Relaxed point defects in Pb2TaLuO6 (P21/c)

Each is one defect in a periodic cell, named by the atoms that it adds and removes. Nearby atoms may have rearranged, and its site needn't be the most stable one. Unless it was free, the lattice is the bulk crystal's, which may come from another functional.

F in place of one O atom (FLu8O47Pb16Ta8, charge -1), loosely relaxed in r2SCAN+rVV10:
80
Lattice="8.1692 -5.8341 -0.0016 8.1692 5.8341 -0.0016 -0.0426 0 11.8212" pbc="T T T"
O 9.799 2.879 0.018
O 1.907 -0.096 0.305
O 3.961 1.727 1.007
O 12.15 1.761 1.105
Pb 11.816 -1.663 1.427
Ta 10.198 1.459 1.428
Pb 8.277 4.169 1.449
Pb 4.051 -1.629 1.491
Pb 8.348 -1.62 1.459
Lu 14.3 1.425 1.482
Lu 6.099 1.453 1.462
Ta 2.076 1.424 1.555
O 8.332 -4.139 1.742
O 8.268 1.564 1.817
O 10.412 3.071 2.685
O 10.452 0.168 2.9
O 5.779 -2.77 2.988
O 2.397 0.149 2.976
O 5.857 0.075 3.136
O 5.868 3.01 3.071
O 10.714 -3.153 3.163
O 14.134 0.18 3.255
O 8.083 -1.35 3.945
O 8.071 4.5 4.058
Ta 6.094 -1.496 4.396
Pb 8.104 1.165 4.41
Pb 12.274 1.215 4.353
Pb 4.105 1.336 4.401
Ta 6.137 4.328 4.414
Pb 8.097 -4.62 4.512
Lu 10.211 -1.523 4.46
Lu 10.217 4.329 4.452
O 12.369 -1.144 4.816
O 4.201 -1.278 4.853
O 6.399 -2.839 5.794
O 6.57 -0.061 5.828
O 14.737 -0.039 5.899
O 1.618 0.081 5.95
O 9.778 0.071 5.938
O 6.322 3.072 5.889
O 9.956 -2.944 6.067
O 9.985 2.879 6.061
O 3.956 1.162 7.049
O 12.116 1.205 6.965
Pb 8.116 -1.215 7.322
Pb 8.134 4.614 7.336
Lu 6.072 -4.317 7.358
Ta 10.172 -4.325 7.393
Pb 12.227 -1.258 7.438
Pb 4.002 -1.231 7.445
Lu 6.103 1.499 7.368
Ta 10.166 1.49 7.376
O 8.243 -4.481 7.81
O 8.248 1.298 7.786
O 10.489 -0.116 8.64
O 5.855 -0.324 8.736
O 2.262 -0.083 8.664
O 10.58 -3.046 8.782
O 13.973 -0.242 8.825
O 10.442 2.696 8.9
O 5.884 -3.109 9.139
O 5.89 2.755 9.118
O 8.035 -1.6 10.039
O 8.016 4.314 9.969
Pb 7.811 -4.248 10.274
Lu 10.165 -1.422 10.284
Pb 4.067 1.621 10.27
Pb 12.196 1.678 10.313
Ta 14.243 -1.453 10.379
Lu 1.989 -1.368 10.362
Ta 6.098 -1.414 10.37
Pb 8.087 1.726 10.369
O 12.304 -1.772 10.705
O 4.139 -1.724 10.674
F 9.939 -3.463 11.312
O 6.185 0.091 11.546
O 14.413 0.026 11.621
O 6.416 -2.795 11.813
O 10.035 0.168 11.816
O 6.531 3.028 11.799

F in place of one O atom (FLu8O47Pb16Ta8, atomic moments summing to 0.5 μB), loosely relaxed in r2SCAN+rVV10:
80
Lattice="8.1692 -5.8341 -0.0016 8.1692 5.8341 -0.0016 -0.0426 0 11.8212" pbc="T T T"
O 9.872 2.872 0.037
O 6.535 3.085 0.046
O 6.441 -2.697 0.055
O 2.071 0.069 0.096
O 10.063 0.064 0.108
O 4.025 1.767 1.008
O 12.184 1.741 1.09
Pb 8.264 4.109 1.445
Lu 6.193 -4.396 1.461
Pb 4.11 -1.697 1.461
Pb 12.273 -1.701 1.517
Pb 7.991 -1.408 1.542
Lu 6.155 1.364 1.467
Ta 10.231 1.429 1.452
Ta 2.085 1.335 1.566
O 8.358 -4.45 1.746
O 8.301 1.639 1.849
O 10.496 3.041 2.722
O 10.599 -2.924 2.769
O 5.789 3.097 2.948
O 5.901 -2.686 2.951
O 2.451 0.13 2.965
O 10.511 0.206 2.959
O 14.02 0.094 3.132
O 5.814 0.19 3.275
O 8.038 -1.26 4.028
O 8.048 4.474 4.031
Pb 12.253 1.203 4.344
Lu 10.174 -1.531 4.389
Pb 4.12 1.313 4.431
Ta 6.124 4.333 4.422
Lu 10.208 4.304 4.45
Pb 8.09 -4.634 4.511
Ta 6.089 -1.471 4.47
Pb 8.111 1.194 4.482
O 12.327 -1.172 4.802
O 4.177 -1.209 4.88
O 6.346 -2.839 5.818
O 14.674 -0.044 5.824
O 6.219 2.959 5.777
O 6.546 -0.053 5.884
O 1.56 0.101 5.892
O 9.777 0.059 5.919
O 9.965 -2.975 6.035
O 10.024 2.873 6.064
O 12.113 1.139 6.99
O 3.926 1.155 7.061
Pb 8.15 -1.207 7.334
Lu 6.067 -4.349 7.365
Ta 10.166 -4.339 7.39
Pb 3.993 -1.289 7.43
Pb 12.189 -1.259 7.376
Lu 6.08 1.495 7.403
Ta 10.167 1.476 7.383
Pb 8.204 4.637 7.406
O 8.212 -4.566 7.809
O 8.24 1.309 7.775
O 2.179 -0.215 8.538
O 10.436 -0.161 8.601
O 5.857 -0.365 8.685
O 13.978 -0.318 8.754
O 10.364 -3.163 8.9
O 10.449 2.661 8.892
O 5.959 -3.185 9.191
O 5.952 2.689 9.196
O 8.036 -1.587 10.039
O 8.028 4.297 9.979
Pb 7.965 -4.132 10.258
Lu 2.011 -1.406 10.341
Ta 6.095 -1.416 10.322
Lu 10.181 -1.382 10.308
Ta 14.247 -1.434 10.348
Pb 8.054 1.744 10.342
Pb 12.234 1.651 10.342
Pb 4.086 1.597 10.393
O 4.154 -1.773 10.606
O 12.315 -1.778 10.679
O 6.1 0.173 11.408
O 14.366 0.08 11.553
F 9.926 -3.023 11.796
